Relaxed structures from a DFT study of interstitial Cu at the Ga core of the 30° Shockley partial in GaAs (F-43m)

They can include metastable forms and reference structures, such as a clean host or a free molecule. Learned potentials proposed many of the starting structures, and made any amorphous part.

The defect in the dipole's cell (As288CuGa288, net moment 1 μB), relaxed in r2SCAN:
577
Lattice="21.4436 -19.6645 0.9696 20.3312 19.6645 -0.8532 0 0 16.0337" pbc="T T T"
As 12.493 9.401 -0.357
Ga 28.722 10.243 -0.282
As 17.193 6.131 -0.182
Ga 26.452 6.948 -0.195
As 19.488 9.397 -0.163
As 26.427 9.397 -0.203
Ga 14.827 10.209 -0.234
Ga 21.805 10.213 -0.154
As 14.854 12.673 -0.21
As 21.911 2.854 -0.065
Ga 17.25 3.677 -0.116
Ga 24.212 3.676 -0.086
As 24.149 6.127 -0.145
Ga 19.512 6.942 -0.147
As 21.81 12.667 -0.122
Ga 17.187 13.483 -0.135
Ga 24.122 13.49 -0.147
As 17.251 15.94 -0.052
As 24.156 15.943 -0.073
Ga 19.585 16.775 -0.022
As 12.899 -0.433 0.1
Ga 15.16 0.398 0.052
Ga 22.026 0.402 0.054
Ga 12.951 -2.887 0.277
Ga 26.855 -2.867 0.254
As 29.286 -6.952 0.411
As 31.628 -3.626 0.423
Ga 10.725 -6.249 0.473
Ga 31.614 -6.104 0.509
As 10.717 -3.844 0.478
As 8.395 -6.991 0.602
Ga 6.126 -2.871 0.732
Ga 33.978 -2.845 0.826
As 6.21 -0.407 0.9
Ga 3.955 0.425 0.966
As 34.034 -0.376 1.126
As 41.223 -0.426 1.099
Ga 38.945 0.419 1.156
As 4.226 2.877 1.206
Ga 6.59 3.672 1.276
As 6.64 6.135 1.374
Ga 34.478 3.769 1.494
As 34.524 6.204 1.528
Ga 8.985 6.919 1.556
Ga 11.327 10.24 1.623
As 11.416 2.795 1.684
As 32.181 3.006 1.681
As 13.686 6.123 1.723
Ga 29.903 7.007 1.676
As 29.89 9.443 1.696
Ga 13.728 3.661 1.796
As 27.618 6.142 1.8
Ga 16.011 6.94 1.806
As 15.999 9.399 1.784
As 22.96 9.392 1.846
Ga 18.324 10.211 1.839
Ga 25.268 10.209 1.81
As 25.263 12.657 1.84
As 9.514 -0.607 1.935
As 18.429 2.856 1.912
As 25.376 2.858 1.923
Ga 20.739 3.671 1.926
Ga 27.668 3.689 1.869
As 20.677 6.124 1.866
Ga 22.988 6.94 1.86
As 18.34 12.669 1.872
Ga 20.661 13.488 1.892
As 30 -0.422 2.001
Ga 25.506 0.406 2.035
As 20.712 15.944 1.974
Ga 23.032 16.779 1.957
As 16.269 -0.414 2.103
As 23.213 -0.421 2.061
Ga 11.698 0.366 2.08
Ga 18.566 0.407 2.067
As 18.736 -16.784 2.201
Ga 21.052 -15.954 2.173
As 21.041 -3.685 2.193
Ga 16.396 -2.865 2.213
Ga 23.351 -2.872 2.201
As 21.11 -13.5 2.25
Ga 16.501 -12.659 2.306
Ga 23.432 -12.685 2.263
As 16.502 -10.212 2.331
As 23.45 -10.229 2.292
Ga 18.813 -9.4 2.289
Ga 25.775 -9.42 2.338
As 25.764 -6.962 2.313
As 18.789 -6.95 2.272
Ga 14.15 -6.143 2.346
Ga 21.1 -6.137 2.26
As 14.102 -3.692 2.291
As 28.043 -3.688 2.3
Ga 30.361 -2.838 2.345
Ga 28.087 -6.146 2.388
Ga 32.1 0.679 2.424
As 30.448 -10.267 2.488
Ga 11.874 -9.425 2.462
As 11.858 -6.987 2.488
As 32.79 -6.947 2.546
Ga 9.546 -2.958 2.46
Ga 7.234 -6.188 2.624
Ga 35.127 -6.153 2.746
As 7.25 -3.753 2.688
As 35.179 -3.686 2.822
Ga 37.534 -2.89 2.921
Ga 7.526 0.397 2.89
As 2.839 -0.421 2.971
Ga 0.558 0.42 3.028
As 37.73 -0.427 3.104
Ga 35.457 0.43 3.203
As 7.782 2.835 3.288
As 35.607 2.891 3.448
Ga 10.157 3.58 3.606
As 10.162 6.069 3.596
Ga 33.375 7.002 3.556
Ga 31.071 3.861 3.7
As 31.047 6.271 3.683
Ga 12.489 6.923 3.7
As 12.493 9.4 3.654
Ga 28.735 10.231 3.723
As 14.926 2.846 3.843
As 17.188 6.123 3.827
Ga 26.459 6.955 3.81
As 19.488 9.393 3.845
As 26.431 9.403 3.803
Ga 14.823 10.219 3.773
As 14.842 12.686 3.797
As 21.914 2.854 3.941
As 28.835 2.864 3.858
Ga 17.247 3.668 3.897
Ga 24.213 3.675 3.921
As 24.156 6.127 3.862
Ga 19.508 6.938 3.862
Ga 21.805 10.211 3.854
As 21.814 12.667 3.886
Ga 17.175 13.491 3.874
Ga 24.128 13.489 3.861
As 24.173 15.946 3.936
Ga 28.891 0.384 4.026
As 17.227 15.95 3.959
Ga 19.559 16.778 3.986
As 19.763 -0.417 4.065
As 26.615 -0.425 4.083
Ga 15.065 0.399 4.09
Ga 22.054 0.404 4.054
As 22.188 -16.782 4.171
Ga 17.587 -15.952 4.219
Ga 24.521 -15.955 4.184
As 17.575 -3.688 4.213
As 24.527 -3.695 4.229
Ga 19.875 -2.868 4.187
As 12.752 -0.436 4.181
As 17.64 -13.497 4.292
As 24.586 -13.499 4.27
Ga 19.954 -12.679 4.261
Ga 26.921 -12.691 4.335
As 19.966 -10.224 4.29
Ga 15.349 -9.403 4.346
Ga 22.284 -9.411 4.291
As 15.326 -6.957 4.333
As 22.265 -6.957 4.273
Ga 17.63 -6.138 4.278
Ga 24.584 -6.149 4.301
Ga 12.938 -2.883 4.297
Ga 26.841 -2.871 4.268
As 13.048 -10.232 4.432
As 26.95 -10.228 4.356
As 29.294 -6.941 4.416
As 31.649 -3.592 4.414
Ga 29.284 -9.416 4.464
Ga 10.682 -6.15 4.496
Ga 31.622 -6.079 4.509
As 10.646 -3.689 4.513
As 8.387 -6.992 4.609
Ga 6.161 -2.901 4.734
Ga 34.028 -2.858 4.835
As 6.344 -0.437 4.881
Ga 32.233 0.653 4.91
Ga 4.048 0.417 4.964
As 41.129 -0.419 5.109
As 34.362 -0.434 5.226
Ga 38.838 0.421 5.171
As 4.241 2.876 5.21
Ga 6.594 3.682 5.275
As 6.642 6.143 5.378
Ga 34.502 3.772 5.484
As 34.534 6.205 5.538
As 32.223 2.986 5.645
Ga 8.986 6.924 5.56
Ga 11.326 10.248 5.628
As 11.38 2.78 5.707
As 13.675 6.107 5.735
Ga 29.898 7.015 5.715
As 29.89 9.447 5.718
Ga 13.718 3.641 5.811
Ga 27.663 3.691 5.842
As 27.615 6.144 5.808
Ga 16.004 6.933 5.813
As 15.994 9.394 5.787
Ga 18.32 10.208 5.844
Ga 25.268 10.202 5.82
As 18.44 2.856 5.919
As 25.373 2.858 5.933
Ga 20.748 3.671 5.935
As 20.681 6.124 5.873
Ga 22.992 6.937 5.866
As 22.959 9.389 5.855
As 25.258 12.649 5.853
As 18.337 12.667 5.873
Ga 20.658 13.488 5.895
As 30.232 -0.356 5.987
As 20.707 15.944 5.97
Ga 23.025 16.781 5.954
As 16.318 -0.423 6.063
As 23.193 -0.423 6.087
Ga 18.604 0.407 6.051
Ga 25.476 0.406 6.07
As 18.711 -16.784 6.21
Ga 21.034 -15.954 6.181
As 21.041 -3.687 6.207
Ga 16.415 -2.874 6.211
Ga 23.349 -2.874 6.213
Ga 11.62 0.371 6.239
As 21.101 -13.498 6.258
Ga 16.507 -12.658 6.313
Ga 23.425 -12.678 6.272
As 16.505 -10.212 6.342
As 23.45 -10.222 6.3
Ga 18.815 -9.401 6.3
Ga 25.778 -9.411 6.348
As 18.79 -6.951 6.285
As 25.774 -6.951 6.321
Ga 14.165 -6.159 6.343
Ga 21.1 -6.139 6.271
As 14.125 -3.711 6.279
As 28.07 -3.664 6.301
Ga 30.393 -2.794 6.336
Ga 11.88 -9.445 6.444
As 11.873 -7.012 6.442
Ga 28.101 -6.128 6.392
As 30.449 -10.262 6.495
As 32.786 -6.937 6.552
Ga 7.231 -6.209 6.637
Ga 9.528 -3.011 6.619
As 7.226 -3.772 6.722
Ga 35.125 -6.152 6.769
As 35.17 -3.688 6.861
Ga 37.523 -2.879 6.945
As 2.831 -0.416 6.929
Ga 0.549 0.424 6.99
Ga 7.338 0.426 6.971
As 9.512 -0.618 7.244
As 37.701 -0.418 7.182
Ga 35.421 0.461 7.286
As 7.755 2.849 7.299
As 35.601 2.912 7.468
Ga 10.149 3.594 7.629
As 10.153 6.077 7.606
Ga 33.374 7 7.565
Ga 31.074 3.746 7.679
As 31.069 6.192 7.682
Ga 12.486 6.926 7.709
As 12.492 9.403 7.659
Ga 28.723 10.231 7.735
As 14.948 2.849 7.849
As 17.194 6.132 7.833
Ga 26.456 6.942 7.822
As 26.427 9.392 7.814
Ga 14.826 10.211 7.781
As 14.852 12.674 7.803
Ga 28.987 0.45 7.948
As 28.811 2.891 7.856
Ga 17.259 3.679 7.9
Ga 24.22 3.674 7.933
As 24.152 6.125 7.874
Ga 19.513 6.943 7.868
As 19.487 9.397 7.853
Ga 21.803 10.211 7.861
As 21.804 12.665 7.894
Ga 17.183 13.485 7.88
Ga 24.116 13.482 7.869
As 24.135 15.935 7.942
As 21.918 2.853 7.955
As 17.244 15.943 7.96
Ga 19.576 16.777 7.993
As 12.966 -0.46 8.131
As 19.748 -0.415 8.088
As 26.699 -0.412 8.058
Ga 15.213 0.408 8.063
Ga 22.046 0.402 8.081
As 22.185 -16.781 8.17
Ga 24.519 -15.954 8.185
Ga 17.583 -15.947 8.237
As 17.571 -3.686 8.227
As 24.541 -3.685 8.236
Ga 19.873 -2.866 8.199
As 17.64 -13.493 8.305
As 24.585 -13.498 8.273
Ga 19.954 -12.676 8.272
Ga 26.921 -12.695 8.343
As 19.971 -10.222 8.3
Ga 22.287 -9.406 8.302
As 15.321 -6.96 8.347
As 22.273 -6.952 8.282
Ga 17.626 -6.138 8.289
Ga 24.592 -6.14 8.309
Ga 12.989 -2.919 8.296
Ga 26.859 -2.862 8.267
As 13.035 -10.223 8.445
As 26.949 -10.23 8.365
Ga 15.343 -9.408 8.357
As 29.291 -6.939 8.425
As 31.637 -3.592 8.424
Ga 29.283 -9.415 8.472
Ga 10.734 -6.302 8.486
Ga 31.62 -6.078 8.519
As 10.758 -3.895 8.491
As 8.394 -7.003 8.618
Ga 6.103 -2.9 8.744
Ga 33.994 -2.825 8.861
As 6.135 -0.428 8.902
Ga 3.895 0.441 8.987
As 41.202 -0.423 9.113
Ga 38.925 0.42 9.163
As 4.218 2.884 9.223
As 34.18 -0.373 9.253
Ga 6.586 3.679 9.297
As 6.636 6.14 9.393
Ga 34.497 3.764 9.512
As 34.531 6.2 9.55
Ga 8.982 6.925 9.574
Ga 11.326 10.247 9.637
As 11.428 2.806 9.695
As 32.193 3.02 9.695
As 13.689 6.127 9.738
Ga 29.907 7.008 9.694
As 29.893 9.443 9.715
As 9.582 -0.624 9.789
Ga 13.744 3.668 9.813
As 27.624 6.14 9.82
Ga 16.015 6.943 9.822
As 15.999 9.4 9.798
Ga 25.27 10.209 9.826
As 18.437 2.859 9.928
As 25.388 2.857 9.946
Ga 20.745 3.675 9.943
Ga 27.679 3.686 9.883
As 20.68 6.127 9.882
Ga 22.99 6.942 9.876
As 22.961 9.394 9.862
Ga 18.324 10.212 9.854
As 18.338 12.669 9.886
As 25.264 12.658 9.855
Ga 20.659 13.488 9.909
As 30.047 -0.417 10.011
As 20.705 15.944 9.989
Ga 23.023 16.776 9.975
As 16.3 -0.417 10.113
As 23.247 -0.416 10.09
Ga 11.772 0.389 10.067
Ga 18.589 0.409 10.082
Ga 25.553 0.407 10.068
As 18.728 -16.783 10.216
Ga 21.043 -15.952 10.189
As 21.05 -3.681 10.214
Ga 16.416 -2.869 10.228
Ga 23.362 -2.868 10.221
As 21.107 -13.497 10.267
Ga 16.505 -12.659 10.325
Ga 23.429 -12.681 10.281
As 23.45 -10.224 10.309
Ga 18.816 -9.399 10.308
As 25.768 -6.956 10.331
As 18.794 -6.949 10.292
Ga 21.105 -6.134 10.278
As 14.126 -3.708 10.311
As 28.052 -3.681 10.315
Ga 32.18 0.657 10.261
As 16.506 -10.212 10.351
Ga 25.776 -9.414 10.357
Ga 14.163 -6.158 10.361
Ga 28.093 -6.14 10.403
Ga 9.563 -3.012 10.426
Ga 30.374 -2.838 10.358
As 30.447 -10.261 10.503
Ga 11.882 -9.441 10.479
As 11.872 -7.007 10.503
As 32.79 -6.938 10.558
Ga 7.238 -6.193 10.638
As 7.252 -3.752 10.695
Ga 35.133 -6.16 10.766
As 35.191 -3.698 10.842
Ga 7.494 0.402 10.794
Ga 37.546 -2.892 10.944
As 2.813 -0.424 10.989
Ga 0.54 0.424 11.043
As 37.79 -0.436 11.152
Ga 35.524 0.398 11.208
As 7.801 2.822 11.288
As 35.622 2.873 11.468
Ga 10.178 3.586 11.628
As 10.163 6.072 11.608
Ga 33.386 7.007 11.577
Ga 31.088 3.873 11.717
As 31.057 6.281 11.702
Ga 12.492 6.926 11.716
As 12.494 9.402 11.667
Ga 28.735 10.236 11.74
As 17.191 6.128 11.843
Ga 26.46 6.957 11.826
As 26.432 9.406 11.82
Ga 14.825 10.214 11.791
As 14.846 12.678 11.815
As 14.934 2.854 11.86
As 28.856 2.884 11.887
Ga 17.253 3.673 11.911
Ga 24.215 3.678 11.937
As 24.157 6.13 11.879
Ga 19.51 6.942 11.878
As 19.489 9.397 11.861
Ga 21.806 10.214 11.87
As 21.816 12.67 11.901
Ga 17.179 13.484 11.894
Ga 24.131 13.492 11.877
As 24.178 15.948 11.946
As 21.917 2.856 11.958
As 17.235 15.942 11.98
Ga 19.566 16.775 12.009
As 19.767 -0.414 12.087
As 26.696 -0.412 12.125
Ga 15.089 0.407 12.082
Ga 22.06 0.406 12.071
Ga 28.993 0.419 12.062
As 22.183 -16.78 12.186
Ga 17.59 -15.951 12.24
Ga 24.517 -15.953 12.205
As 17.578 -3.685 12.236
As 24.541 -3.684 12.249
Ga 19.878 -2.865 12.206
As 12.79 -0.438 12.153
As 17.644 -13.496 12.312
As 24.585 -13.497 12.287
Ga 19.957 -12.676 12.28
As 19.969 -10.221 12.31
Ga 22.287 -9.406 12.31
As 22.271 -6.951 12.292
Ga 17.632 -6.135 12.296
Ga 24.591 -6.14 12.32
Ga 12.946 -2.888 12.3
Ga 26.861 -2.864 12.29
Ga 26.92 -12.691 12.357
As 26.95 -10.227 12.374
Ga 15.352 -9.4 12.366
As 15.329 -6.955 12.357
As 29.296 -6.939 12.434
As 31.652 -3.591 12.437
As 13.052 -10.227 12.458
Ga 29.285 -9.415 12.483
Ga 10.686 -6.151 12.492
Ga 31.626 -6.081 12.527
As 10.654 -3.692 12.495
As 8.389 -6.986 12.626
Ga 6.168 -2.893 12.748
Ga 32.323 0.716 12.736
As 6.378 -0.431 12.847
Ga 34.035 -2.88 12.852
Ga 4.07 0.414 12.952
As 41.158 -0.424 13.143
Ga 38.879 0.423 13.203
As 4.248 2.871 13.221
As 34.431 -0.456 13.263
Ga 6.605 3.663 13.293
As 6.648 6.129 13.389
Ga 34.527 3.775 13.498
As 34.543 6.209 13.559
Ga 8.989 6.918 13.579
Ga 11.326 10.243 13.645
As 11.4 2.8 13.712
As 32.244 2.998 13.67
Ga 29.898 7.02 13.732
As 29.889 9.453 13.736
Ga 13.726 3.654 13.829
As 13.682 6.118 13.75
As 27.615 6.149 13.826
Ga 16.01 6.938 13.831
As 15.999 9.398 13.806
Ga 25.269 10.208 13.836
As 18.436 2.859 13.936
As 25.372 2.86 13.948
Ga 27.659 3.698 13.866
As 20.68 6.126 13.889
Ga 22.99 6.941 13.882
As 22.96 9.392 13.871
Ga 18.325 10.21 13.862
As 18.343 12.667 13.893
As 25.262 12.656 13.869
Ga 20.665 13.489 13.914
Ga 20.744 3.673 13.95
As 20.72 15.945 13.99
Ga 23.041 16.783 13.972
As 16.296 -0.416 14.083
As 23.197 -0.421 14.1
As 30.346 -0.36 14.127
Ga 11.599 0.374 14.148
Ga 18.586 0.408 14.065
Ga 25.483 0.408 14.08
As 18.72 -16.781 14.23
Ga 21.041 -15.952 14.202
As 21.041 -3.683 14.226
Ga 16.402 -2.867 14.225
Ga 23.351 -2.871 14.23
As 21.105 -13.497 14.277
Ga 16.513 -12.652 14.332
Ga 23.428 -12.677 14.291
As 23.452 -10.22 14.318
Ga 18.816 -9.396 14.319
As 18.789 -6.946 14.305
As 25.776 -6.949 14.339
Ga 21.1 -6.135 14.289
As 14.11 -3.697 14.302
As 28.078 -3.663 14.325
As 16.507 -10.207 14.363
Ga 25.78 -9.41 14.366
Ga 14.157 -6.147 14.36
Ga 28.105 -6.129 14.412
Ga 30.411 -2.82 14.382
As 30.449 -10.267 14.511
Ga 11.875 -9.425 14.462
As 11.862 -6.989 14.462
As 32.786 -6.944 14.57
Ga 9.533 -2.964 14.583
Ga 7.233 -6.191 14.656
As 7.238 -3.757 14.735
Ga 35.128 -6.165 14.786
As 35.176 -3.703 14.877
As 2.874 -0.416 14.941
Ga 37.529 -2.894 14.965
Ga 0.588 0.421 15.013
Ga 7.406 0.408 14.952
As 9.575 -0.6 15.055
Cu 32.611 0.073 15.134
As 37.745 -0.433 15.209
Ga 35.488 0.471 15.307
As 7.767 2.838 15.315
As 35.613 2.919 15.494
Ga 10.155 3.582 15.644
As 10.158 6.07 15.622
Ga 33.369 7.008 15.579
Ga 31.066 3.742 15.707
As 31.067 6.19 15.696
Ga 12.487 6.925 15.726
As 14.941 2.847 15.868
As 28.801 2.888 15.875
Ga 28.952 0.446 15.998
As 19.727 -0.414 16.102
As 26.673 -0.418 16.075
As 22.196 -16.783 16.187
Ga 24.53 -15.96 16.203
As 17.558 -3.681 16.244
Ga 19.862 -2.865 16.214
Ga 17.596 -15.943 16.258
As 17.645 -13.49 16.323
As 24.59 -13.503 16.288
Ga 19.958 -12.675 16.291
As 19.971 -10.221 16.317
Ga 22.288 -9.407 16.319
As 22.271 -6.953 16.299
Ga 17.617 -6.133 16.306
Ga 24.591 -6.143 16.326
As 24.537 -3.688 16.252
Ga 26.927 -12.704 16.357
As 26.949 -10.238 16.38
Ga 15.338 -9.4 16.374
As 15.31 -6.951 16.365
As 13.028 -10.212 16.461
Ga 29.281 -9.426 16.489
